Relaxed surfaces of Bi3RuO7 (C2221)

Miller indices refer to the conventional cell with roughly a = 7.9 Å, b = 10.8 Å, c = 7.6 Å. A slab's termination, or an adsorbate's site, needn't be the most stable one. Unless it was free, the lattice is the bulk crystal's, which may come from another functional.

A (221) slab (48 Bi, 112 O and 16 Ru atoms), relaxed in r2SCAN with the first 68 atoms held:
176
Lattice="13.2589 0 0 4.5699 16.2698 0 0 0 25.9581" pbc="T T F"
Bi 1.859 0.91 10.98
Bi 8.489 0.91 10.98
O 9.088 9.323 11.07
O 15.717 9.323 11.07
O 4.467 5.149 11.209
O 11.096 5.149 11.209
Bi 5.329 2.754 11.267
Bi 11.958 2.754 11.267
Bi 7.48 10.935 11.486
Bi 14.109 10.935 11.486
O 4.803 10.751 11.758
O 11.432 10.751 11.758
O 6.281 0.797 11.886
O 12.911 0.797 11.886
Bi 2.26 4.581 11.923
Bi 8.889 4.581 11.923
O 7.509 6.534 12.115
O 14.138 6.534 12.115
O 6.23 12.975 12.058
O 12.86 12.975 12.058
O 3.24 2.414 12.241
O 9.869 2.414 12.241
Ru 4.35 12.612 12.171
Ru 10.979 12.612 12.171
O 4.691 8.158 12.337
O 11.32 8.158 12.337
O 9.039 12.186 12.546
O 15.668 12.186 12.546
O 10.516 14.466 12.597
O 17.145 14.466 12.597
Bi 7.839 14.4 12.919
Bi 14.468 14.4 12.919
Bi 5.42 6.077 13.04
Bi 12.049 6.077 13.04
O 6.28 16.034 13.07
O 12.909 16.034 13.07
O 6.057 3.709 13.245
O 12.687 3.709 13.245
O 7.49 9.997 13.554
O 14.119 9.997 13.554
Ru 10.969 16.063 13.637
Ru 17.598 16.063 13.637
O 3.259 5.866 13.706
O 9.888 5.866 13.706
Bi 8.489 7.824 13.885
Bi 15.118 7.824 13.885
O 9.088 16.237 13.975
O 15.717 16.237 13.975
O 4.467 12.063 14.113
O 11.096 12.063 14.113
Bi 5.329 9.669 14.171
Bi 11.958 9.669 14.171
Bi 2.91 1.579 14.391
Bi 9.539 1.579 14.391
O 6.862 1.396 14.663
O 13.492 1.396 14.663
O 6.281 7.712 14.79
O 12.911 7.712 14.79
Bi 8.889 11.496 14.828
Bi 15.519 11.496 14.828
O 1.661 3.62 14.963
O 8.29 3.62 14.963
O 7.509 13.449 15.02
O 14.138 13.449 15.02
Ru 6.409 3.257 15.076
Ru 13.039 3.257 15.076
O 3.24 9.328 15.145
O 9.869 9.328 15.145
O 5.214 2.062 6.601
O 11.843 2.062 6.601
O 3.902 6.127 7.514
O 10.532 6.127 7.514
Bi 3.555 8.257 7.493
Bi 10.184 8.257 7.493
O 2.506 2.66 7.659
O 9.135 2.66 7.659
Ru 4.21 2.352 7.937
Ru 10.839 2.352 7.937
O 8.193 8.389 7.871
O 14.822 8.389 7.871
O 5.638 12.407 8.034
O 12.267 12.407 8.034
Bi 6.45 10.385 8.133
Bi 13.08 10.385 8.133
Bi 9.971 12.229 8.373
Bi 16.6 12.229 8.373
Bi 7.455 4.257 8.5
Bi 14.085 4.257 8.5
O 8.781 14.251 8.502
O 15.41 14.251 8.502
O 4.918 3.837 8.846
O 11.547 3.837 8.846
O 4.185 10.147 8.931
O 10.814 10.147 8.931
O 6.299 6.008 9.208
O 12.929 6.008 9.208
O 8.01 11.372 9.182
O 14.639 11.372 9.182
Ru 4.341 5.665 9.277
Ru 10.97 5.664 9.277
O 4.455 1.309 9.424
O 11.085 1.309 9.424
Bi 6.763 13.873 9.418
Bi 13.393 13.873 9.418
O 5.615 15.66 9.353
O 12.245 15.66 9.353
O 3.874 7.62 9.587
O 10.504 7.62 9.587
O 2.363 5.275 9.657
O 8.992 5.275 9.657
Bi 7.82 7.514 10.001
Bi 14.449 7.514 10.001
Bi 9.962 15.367 10.01
Bi 16.591 15.367 10.01
O 6.278 9.201 10.094
O 12.908 9.201 10.094
O 7.386 3.157 10.289
O 14.015 3.157 10.289
O 3.901 13.084 10.274
O 10.531 13.084 10.274
Ru 4.323 9.187 10.736
Ru 10.953 9.187 10.736
O 7.926 15.45 10.955
O 14.556 15.45 10.955
O 4.401 3.012 15.073
O 11.031 3.012 15.073
O 4.695 15.171 15.338
O 11.324 15.171 15.338
O 5.905 5.11 15.472
O 12.535 5.11 15.472
Bi 3.368 4.836 15.89
Bi 9.998 4.836 15.89
O 8.347 6.813 15.899
O 14.977 6.813 15.899
O 6.417 10.757 15.962
O 13.046 10.757 15.962
Bi 5.663 13.178 16.133
Bi 12.293 13.178 16.133
Ru 6.411 6.699 16.583
Ru 13.04 6.699 16.583
Bi 8.783 15.125 16.573
Bi 15.412 15.125 16.573
O 3.496 0.936 16.709
O 10.126 0.936 16.709
O 4.579 6.951 16.746
O 11.208 6.951 16.746
O 9.875 12.659 16.844
O 16.505 12.659 16.844
O 6.318 2.654 16.945
O 12.948 2.654 16.945
Bi 0.791 0.303 16.987
Bi 7.421 0.303 16.987
Bi 2.901 8.403 17.18
Bi 9.531 8.404 17.18
O 6.673 14.812 17.337
O 13.303 14.812 17.337
O 6.837 8.373 17.499
O 13.466 8.373 17.499
Ru 6.469 10.213 17.712
Ru 13.098 10.213 17.712
O 3.416 3.825 17.783
O 10.045 3.825 17.783
O 6.961 5.75 17.886
O 13.591 5.75 17.886
O 4.496 9.856 17.897
O 11.126 9.856 17.897
O 8.386 10.426 17.93
O 15.016 10.426 17.93
O 10.286 15.868 17.981
O 16.916 15.868 17.981
Bi 4.577 2.195 18.096
Bi 11.207 2.195 18.096
O 5.876 11.924 18.291
O 12.505 11.924 18.291
Bi 3.534 11.662 18.598
Bi 10.164 11.662 18.598

A (130) slab (48 Bi, 112 O and 16 Ru atoms), relaxed in r2SCAN with the first 72 atoms held:
176
Lattice="7.5 0 0 0 25.7009 0 0 0 27.8135" pbc="T T F"
O 4.042 6.599 11.576
O 4.042 19.449 11.576
O 1.875 5.068 11.767
O 7.253 6.765 11.771
O 1.875 17.918 11.767
O 7.253 19.616 11.771
O 1.875 0.676 12.002
O 5.625 0.686 11.98
O 1.875 13.527 12.002
O 5.625 13.537 11.98
Bi 5.562 11.211 12.108
Bi 5.562 24.062 12.108
Ru 0 4.823 12.278
Ru 3.75 4.84 12.285
Ru 0 17.674 12.278
Ru 3.75 17.69 12.285
Bi 1.812 11.302 12.455
Bi 1.812 24.153 12.455
O 1.875 8.977 12.582
O 5.625 8.987 12.561
O 1.875 21.827 12.582
O 5.625 21.837 12.561
O 3.503 2.898 12.791
O 5.625 4.595 12.796
O 3.503 15.748 12.791
O 5.625 17.446 12.796
O 0.292 3.064 12.987
O 0.292 15.915 12.987
O 3.997 11.032 13.733
O 7.208 11.289 13.732
O 3.997 23.883 13.733
O 7.208 24.139 13.732
Bi 5.688 2.104 13.828
Bi 0 8.058 13.764
Bi 5.688 14.955 13.828
Bi 0 20.908 13.764
Bi 1.938 1.781 13.985
Bi 3.75 8.678 14.049
Bi 1.938 14.632 13.985
Bi 3.75 21.528 14.049
O 3.458 5.447 14.082
O 0.247 5.703 14.081
O 3.458 18.297 14.082
O 0.247 18.554 14.081
O 4.042 0.821 14.827
O 4.042 13.672 14.827
O 7.253 0.987 15.022
O 1.875 12.141 15.018
O 7.253 13.838 15.022
O 1.875 24.991 15.018
O 5.625 7.759 15.231
O 5.625 20.61 15.231
O 1.875 7.749 15.253
O 1.875 20.6 15.253
Bi 5.562 5.433 15.358
Bi 5.562 18.284 15.358
Ru 0 11.896 15.528
Ru 3.75 11.913 15.536
Ru 0 24.746 15.528
Ru 3.75 24.763 15.536
Bi 1.812 5.525 15.706
Bi 1.812 18.375 15.706
O 1.875 3.199 15.833
O 5.625 3.209 15.811
O 1.875 16.05 15.833
O 5.625 16.059 15.811
O 3.503 9.971 16.042
O 5.625 11.668 16.047
O 3.503 22.821 16.042
O 5.625 24.518 16.047
O 0.292 10.137 16.238
O 0.292 22.988 16.238
Bi 5.694 0.397 7.502
O 4.145 9.932 7.49
O 7.003 10.525 7.501
Bi 5.694 13.247 7.502
O 4.145 22.782 7.49
O 7.003 23.376 7.501
Bi 3.614 7.637 7.693
Bi 3.614 20.488 7.693
O 5.19 6.576 8.553
O 5.19 19.426 8.553
O 5.574 2.098 8.703
O 2.144 6.493 8.726
O 4.132 12.551 8.668
O 7.248 12.708 8.741
O 5.574 14.948 8.703
O 2.144 19.343 8.726
O 4.132 25.402 8.668
O 7.248 25.558 8.741
O 1.91 10.838 8.765
O 1.91 23.689 8.765
Bi 5.611 4.316 8.955
Bi 5.611 17.167 8.955
Ru 0.044 10.637 9.125
Ru 3.735 10.664 9.096
Ru 0.044 23.487 9.125
Ru 3.735 23.514 9.096
Bi 1.902 4.232 9.495
Bi 1.902 17.082 9.495
O 1.887 2.078 9.6
O 1.887 14.928 9.6
O 3.494 8.738 9.657
O 3.494 21.589 9.657
O 5.601 10.377 9.782
O 5.601 23.227 9.782
O 0.312 8.984 9.921
O 0.312 21.834 9.921
O 4.018 4.075 10.336
O 4.018 16.925 10.336
O 7.243 4.238 10.359
O 7.243 17.088 10.359
Bi 0.066 1.087 10.571
Bi 3.676 1.101 10.63
Bi 5.692 7.926 10.582
Bi 0.066 13.938 10.571
Bi 3.676 13.952 10.63
Bi 5.692 20.776 10.582
Bi 1.946 7.541 10.758
Bi 1.946 20.391 10.758
O 0.268 11.616 10.883
O 0.268 24.467 10.883
O 3.459 11.538 10.958
O 3.459 24.389 10.958
O 4.018 5.119 16.93
O 7.209 5.198 16.856
O 4.018 17.97 16.93
O 7.209 18.048 16.856
Bi 5.696 9.195 17.055
Bi 5.696 22.046 17.055
Bi 3.816 2.798 17.242
Bi 7.426 2.784 17.183
Bi 1.942 8.81 17.232
Bi 3.816 15.648 17.242
Bi 7.426 15.634 17.183
Bi 1.942 21.661 17.232
O 3.493 12.498 17.455
O 0.268 12.661 17.478
O 3.493 25.349 17.455
O 0.268 25.512 17.478
O 4.062 7.752 17.892
O 4.062 20.602 17.892
O 1.851 6.359 18.032
O 1.851 19.21 18.032
O 5.637 1.808 18.213
O 7.244 7.997 18.157
O 5.637 14.658 18.213
O 7.244 20.848 18.157
Bi 5.652 12.504 18.318
Bi 5.652 25.354 18.318
Ru 3.794 6.099 18.689
Ru 7.485 6.072 18.718
Ru 3.794 18.95 18.688
Ru 7.485 18.923 18.717
Bi 1.861 12.419 18.858
Bi 1.861 25.27 18.858
O 5.66 5.898 19.049
O 5.66 18.748 19.049
O 1.824 1.787 19.11
O 3.498 4.028 19.072
O 0.382 4.184 19.146
O 5.894 10.243 19.087
O 1.824 14.638 19.11
O 3.498 16.879 19.072
O 0.382 17.035 19.146
O 5.894 23.094 19.087
O 1.44 10.16 19.26
O 1.44 23.011 19.26
Bi 7.364 9.098 20.121
Bi 7.364 21.949 20.121
Bi 1.944 3.489 20.312
O 3.253 6.211 20.312
O 0.395 6.804 20.324
Bi 1.944 16.339 20.312
O 3.253 19.061 20.312
O 0.395 19.655 20.324
